Relaxed structures from a DFT study of PO adsorbed on Ru(10-15)

They can include metastable forms and reference structures, such as a clean host or a free molecule. Learned potentials proposed many of the starting structures, and made any amorphous part.

A slab (OPRu80), relaxed in rev-vdW-DF2 with the first 40 atoms held:
82
Lattice="12.5651 0 0 -1.1695 10.7792 0 0 0 22.5" pbc="T T F"
Ru 6.883 0.747 6
Ru 6.591 3.442 6
Ru 6.299 6.136 6
Ru 6.006 8.831 6
Ru 0.308 0.034 6.134
Ru 0.016 2.728 6.134
Ru -0.276 5.423 6.134
Ru -0.569 8.118 6.134
Ru 4.544 1.856 6.804
Ru 4.252 4.551 6.804
Ru 3.96 7.246 6.804
Ru 3.667 9.941 6.804
Ru 10.535 1.143 6.937
Ru 10.242 3.838 6.937
Ru 9.95 6.533 6.937
Ru 9.657 9.227 6.937
Ru 2.498 0.271 7.607
Ru 2.205 2.966 7.607
Ru 1.913 5.661 7.607
Ru 1.621 8.355 7.607
Ru 8.196 2.252 7.741
Ru 7.903 4.947 7.741
Ru 7.611 7.642 7.741
Ru 7.318 10.337 7.741
Ru 0.159 1.381 8.411
Ru -0.134 4.075 8.411
Ru -0.426 6.77 8.411
Ru -0.718 9.465 8.411
Ru 6.149 0.667 8.544
Ru 5.857 3.362 8.544
Ru 5.564 6.057 8.544
Ru 5.272 8.752 8.544
Ru 10.385 2.49 9.214
Ru 10.092 5.185 9.214
Ru 9.8 7.88 9.214
Ru 9.508 10.574 9.214
Ru 3.81 1.777 9.348
Ru 3.518 4.471 9.348
Ru 3.225 7.166 9.348
Ru 2.933 9.861 9.348
Ru 8.332 0.896 9.999
Ru 8.04 3.599 10.011
Ru 7.745 6.302 10
Ru 7.471 8.99 10.008
Ru 1.768 0.188 10.113
Ru 1.474 2.885 10.123
Ru 1.183 5.582 10.122
Ru 0.888 8.278 10.112
Ru 6.003 2.023 10.814
Ru 5.71 4.703 10.815
Ru 5.414 7.409 10.801
Ru 5.122 10.095 10.803
Ru 11.974 1.309 10.945
Ru 11.392 6.68 10.945
Ru 11.089 9.382 10.935
Ru 11.689 3.994 10.951
Ru 3.928 0.428 11.65
Ru 3.634 3.124 11.645
Ru 3.047 8.513 11.64
Ru 9.646 2.366 11.705
Ru 9.345 5.148 11.704
Ru 3.344 5.808 11.654
Ru 9.04 7.796 11.735
Ru 8.746 10.493 11.735
Ru 1.591 1.524 12.332
Ru 1.286 4.231 12.346
Ru 1.005 6.931 12.331
Ru 0.686 9.618 12.324
Ru 7.53 0.792 12.474
Ru 6.941 6.234 12.474
Ru 6.681 8.905 12.474
Ru 7.271 3.517 12.556
Ru 11.887 2.648 13.129
Ru 11.595 5.353 13.128
Ru 11.307 8.053 13.087
Ru 11.015 10.728 13.087
Ru 5.294 1.925 13.241
Ru 5.001 4.646 13.245
Ru 4.721 7.334 13.229
Ru 4.433 10.021 13.233
P 9.811 3.791 13.606
O 8.48 3.645 14.429

A slab (OPRu80), relaxed in rev-vdW-DF2 with the first 40 atoms held:
82
Lattice="12.5651 0 0 -1.1695 10.7792 0 0 0 22.5" pbc="T T F"
Ru 6.883 0.747 6
Ru 6.591 3.442 6
Ru 6.299 6.136 6
Ru 6.006 8.831 6
Ru 0.308 0.034 6.134
Ru 0.016 2.728 6.134
Ru -0.276 5.423 6.134
Ru -0.569 8.118 6.134
Ru 4.544 1.856 6.804
Ru 4.252 4.551 6.804
Ru 3.96 7.246 6.804
Ru 3.667 9.941 6.804
Ru 10.535 1.143 6.937
Ru 10.242 3.838 6.937
Ru 9.95 6.533 6.937
Ru 9.657 9.227 6.937
Ru 2.498 0.271 7.607
Ru 2.205 2.966 7.607
Ru 1.913 5.661 7.607
Ru 1.621 8.355 7.607
Ru 8.196 2.252 7.741
Ru 7.903 4.947 7.741
Ru 7.611 7.642 7.741
Ru 7.318 10.337 7.741
Ru 0.159 1.381 8.411
Ru -0.134 4.075 8.411
Ru -0.426 6.77 8.411
Ru -0.718 9.465 8.411
Ru 6.149 0.667 8.544
Ru 5.857 3.362 8.544
Ru 5.564 6.057 8.544
Ru 5.272 8.752 8.544
Ru 10.385 2.49 9.214
Ru 10.092 5.185 9.214
Ru 9.8 7.88 9.214
Ru 9.508 10.574 9.214
Ru 3.81 1.777 9.348
Ru 3.518 4.471 9.348
Ru 3.225 7.166 9.348
Ru 2.933 9.861 9.348
Ru 8.335 0.905 10.009
Ru 8.042 3.604 10.004
Ru 7.76 6.295 10.007
Ru 7.458 8.985 10.005
Ru 1.767 0.188 10.111
Ru 1.474 2.889 10.109
Ru 1.184 5.579 10.115
Ru 0.892 8.277 10.116
Ru 5.997 2.016 10.807
Ru 5.704 4.717 10.8
Ru 5.409 7.396 10.805
Ru 5.125 10.099 10.805
Ru 11.984 1.3 10.948
Ru 11.381 6.688 10.935
Ru 11.689 3.988 10.952
Ru 11.102 9.391 10.952
Ru 3.921 0.422 11.642
Ru 3.63 3.124 11.649
Ru 3.349 5.823 11.637
Ru 3.056 8.504 11.642
Ru 9.647 2.474 11.74
Ru 9.33 5.104 11.734
Ru 9.039 7.795 11.733
Ru 8.784 10.431 11.742
Ru 1.605 1.538 12.314
Ru 1.283 4.221 12.337
Ru 0.985 6.923 12.323
Ru 0.697 9.622 12.338
Ru 7.227 3.547 12.476
Ru 6.974 6.21 12.474
Ru 6.652 8.867 12.477
Ru 7.501 0.816 12.574
Ru 11.944 2.648 13.14
Ru 11.604 5.369 13.087
Ru 11.315 8.024 13.087
Ru 11.066 10.755 13.14
Ru 5.279 1.955 13.242
Ru 5.013 4.636 13.233
Ru 4.727 7.325 13.239
Ru 4.405 10.004 13.24
P 9.597 1.042 13.524
O 10.923 1.187 14.468
